Relaxed structures from a DFT study of these cases:
- tetrakis(ethylmethylamido)hafnium adsorbed on a full inhibitor layer of acetic acid (bound by AcOH → C2H3O2* + ½ H2; 6.7 per nm²) on bare Cu(111)
- the reaction Hf(NEtMe)4 → C12H31HfN4* + H* (by C-H scission; Hf(NEtMe)4 = tetrakis(ethylmethylamido)hafnium) at a full inhibitor layer of acetic acid (bound by AcOH → C2H3O2* + ½ H2; 6.7 per nm²) on bare Cu(111)
- tetrakis(ethylmethylamido)hafnium adsorbed on a full inhibitor layer of acetic acid (bound by AcOH → C2H3O2* + ½ H2; 6.7 per nm²), less one molecule per cell, on bare Cu(111)
- the reaction Hf(NEtMe)4 → Hf(NEtMe)3* + NEtMe* (Hf(NEtMe)4 = tetrakis(ethylmethylamido)hafnium) at a full inhibitor layer of acetic acid (bound by AcOH → C2H3O2* + ½ H2; 6.7 per nm²), less one molecule per cell, on bare Cu(111)
- the reaction Hf(NEtMe)4 → C12H31HfN4* + H* (by C-H scission; Hf(NEtMe)4 = tetrakis(ethylmethylamido)hafnium) at a full inhibitor layer of acetic acid (bound by AcOH → C2H3O2* + ½ H2; 6.7 per nm²), less one molecule per cell, on bare Cu(111)
- the reaction [C2H3O2]* + Hf(NEtMe)4 → NEtMe* + [C2H3O2]Hf(NEtMe)3* (Hf(NEtMe)4 = tetrakis(ethylmethylamido)hafnium) at a full inhibitor layer of acetic acid (bound by AcOH → C2H3O2* + ½ H2; 6.7 per nm²), less one molecule per cell, on bare Cu(111)

They can include metastable forms and reference structures, such as a clean host or a free molecule. Learned potentials proposed many of the starting structures, and made any amorphous part.

A slab (C18Cu108H27O18), relaxed in r2SCAN+rVV10 with the first 54 atoms held:
171
Lattice="13.0813 0 0 -6.5407 11.3288 0 0 0 25" pbc="T T F"
Cu 2.907 0 6
Cu 7.267 0 6
Cu 11.628 0 6
Cu 0.727 1.259 6
Cu 5.087 1.259 6
Cu 9.448 1.259 6
Cu -1.454 2.518 6
Cu 2.907 2.518 6
Cu 7.267 2.518 6
Cu 0.727 3.776 6
Cu 5.087 3.776 6
Cu 9.448 3.776 6
Cu -1.454 5.035 6
Cu 2.907 5.035 6
Cu 7.267 5.035 6
Cu -3.634 6.294 6
Cu 0.727 6.294 6
Cu 5.087 6.294 6
Cu -1.454 7.553 6
Cu 2.907 7.553 6
Cu 7.267 7.553 6
Cu -3.634 8.811 6
Cu 0.727 8.811 6
Cu 5.087 8.811 6
Cu -5.814 10.07 6
Cu -1.453 10.07 6
Cu 2.907 10.07 6
Cu 1.454 0 8.056
Cu 5.814 0 8.056
Cu 10.174 0 8.056
Cu -0.727 1.259 8.056
Cu 3.634 1.259 8.056
Cu 7.994 1.259 8.056
Cu 1.454 2.518 8.056
Cu 5.814 2.518 8.056
Cu 10.174 2.518 8.056
Cu -0.727 3.776 8.056
Cu 3.634 3.776 8.056
Cu 7.994 3.776 8.056
Cu -2.907 5.035 8.056
Cu 1.454 5.035 8.056
Cu 5.814 5.035 8.056
Cu -0.727 6.294 8.056
Cu 3.634 6.294 8.056
Cu 7.994 6.294 8.056
Cu -2.907 7.553 8.056
Cu 1.454 7.553 8.056
Cu 5.814 7.553 8.056
Cu -5.087 8.811 8.056
Cu -0.727 8.811 8.056
Cu 3.634 8.811 8.056
Cu -2.907 10.07 8.056
Cu 1.454 10.07 8.056
Cu 5.814 10.07 8.056
Cu 6.516 1.244 10.065
Cu 10.91 1.236 10.062
Cu 2.17 1.251 10.14
Cu 0.013 2.497 10.142
Cu 4.341 2.506 10.141
Cu 8.715 2.493 10.053
Cu -2.17 3.774 10.088
Cu 2.147 3.751 10.099
Cu 6.525 3.758 10.063
Cu -0.024 5.02 10.133
Cu 4.356 5.028 10.101
Cu 8.699 5.027 10.09
Cu -2.2 6.283 10.111
Cu 2.16 6.265 10.122
Cu 6.528 6.283 10.116
Cu 4.358 7.536 10.144
Cu 0.006 7.554 10.092
Cu 8.713 7.556 10.097
Cu -2.187 8.801 10.121
Cu 2.191 8.782 10.096
Cu 6.532 8.796 10.143
Cu 4.343 10.044 10.099
Cu -0.011 10.061 10.096
Cu -6.521 11.305 10.139
Cu -2.203 11.308 10.119
Cu 2.16 11.298 10.101
Cu -4.372 10.055 10.166
Cu 11.585 0.012 12.083
Cu 7.276 0.064 12.111
Cu 5.1 1.269 12.136
Cu 9.466 1.253 12.085
Cu 7.333 2.492 12.05
Cu 11.578 2.479 12.099
Cu 5.137 3.746 12.118
Cu 9.432 3.708 12.069
Cu 2.91 4.995 12.083
Cu 7.278 4.95 12.108
Cu 9.396 6.242 12.112
Cu 0.691 6.279 12.139
Cu -1.436 7.524 12.097
Cu 2.88 7.474 12.142
Cu 7.261 7.52 12.137
Cu 0.753 8.847 12.095
Cu -1.433 10.032 12.136
Cu 2.882 10.094 12.149
Cu 2.911 0.013 12.16
Cu 0.677 1.249 12.226
Cu 2.893 2.524 12.17
Cu 0.64 3.776 12.189
Cu -1.573 4.971 12.182
Cu 5.08 6.302 12.179
Cu -3.591 8.786 12.164
Cu 5.039 8.831 12.157
Cu 7.248 10.026 12.227
O 6.238 0.775 13.788
O 3.051 3.828 13.822
O 6.279 4.205 13.791
O -0.356 7.021 13.818
O 1.793 9.511 13.837
O 8.232 6.744 13.852
O 2.949 0.325 14.064
O 0.871 4.193 14.137
O 2.612 7.45 14.115
O -3.425 8.444 14.119
O 4.877 9.3 14.072
O -1.143 10.056 14.081
O 0.899 1.227 14.167
O -1.792 5.342 14.156
O 5.236 6.146 14.159
O 7.076 9.689 14.187
C 2.043 4.13 14.577
C 5.827 5.128 14.583
C -1.035 6.24 14.586
C -4.18 7.567 14.585
C 2.189 8.531 14.576
C -0.708 11.129 14.551
C 1.938 0.743 14.71
C 5.943 9.529 14.718
C 5.902 0.024 16.012
C 2.34 4.456 15.996
C 6.037 4.917 16.038
H 2.846 5.427 15.996
C -0.902 6.486 16.053
C 8.76 7.416 16.066
C 2.101 8.742 16.052
C 2.018 0.671 16.195
H 7.08 4.654 16.216
C 5.819 9.63 16.211
H 6.921 0.302 16.291
H 5.267 0.879 16.282
H 0.156 6.491 16.314
H 7.701 7.387 16.322
H -1.295 7.483 16.272
H 1.058 8.915 16.322
H 2.653 9.647 16.311
H 3.037 3.729 16.43
H 5.436 4.062 16.385
H 9.186 6.455 16.364
H 5.255 10.536 16.446
H 2.847 1.299 16.547
H -4.255 10.984 16.488
H 1.424 4.514 16.577
H -1.43 5.733 16.631
H 5.761 5.806 16.6
H 2.498 7.89 16.597
H -3.821 8.227 16.59
H 5.25 8.78 16.588
H -0.971 10.479 16.566
H 1.084 0.976 16.659
H 6.792 9.69 16.689
O 4.41 2.534 17.277
C 4.363 2.036 18.448
O 4.209 0.822 18.681
H 5.321 3.678 19.46
C 4.474 3.006 19.614
H 3.573 3.623 19.643
H 4.577 2.483 20.562
